Relaxed surfaces of Ba2TlNbO6 (R-3)

Miller indices refer to the conventional cell with roughly a = 5.9 Å, c = 14.5 Å. A slab's termination, or an adsorbate's site, needn't be the most stable one. Unless it was free, the lattice is the bulk crystal's, which may come from another functional.

A (01-12) slab (6 Ba, 3 Nb, 18 O and 3 Tl atoms), relaxed in r2SCAN with the first 10 atoms held:
30
Lattice="5.948 0 0 0 5.9701 0 0 0 26.6112" pbc="T T F"
O 4.469 1.296 12.123
O 1.319 1.499 12.114
Nb 0.022 0 12.262
Tl 2.996 2.985 12.262
O 4.673 4.471 12.41
O 1.523 4.674 12.4
O 0.026 0.203 14.239
Ba 3.008 0 14.368
Ba 0.032 2.985 14.369
O 3.015 2.782 14.498
Tl 0.009 0.004 7.997
O 1.587 4.355 7.981
O 4.367 4.369 7.979
O 1.608 1.586 8.159
O 4.369 1.596 8.158
Nb 2.984 3.027 8.183
O 2.989 3.146 10.038
Ba 2.974 0.028 10.067
Ba 0.006 2.984 10.063
O 0.026 5.784 10.273
O 4.219 4.566 16.346
O 1.438 4.171 16.362
Tl 0.074 0.01 16.515
Nb 3.039 2.978 16.508
O 1.851 1.383 16.631
O 4.628 1.803 16.608
Ba 0.12 3.076 18.422
Ba 3.156 5.906 18.423
O 2.999 3.182 18.459
O 5.878 5.733 18.684
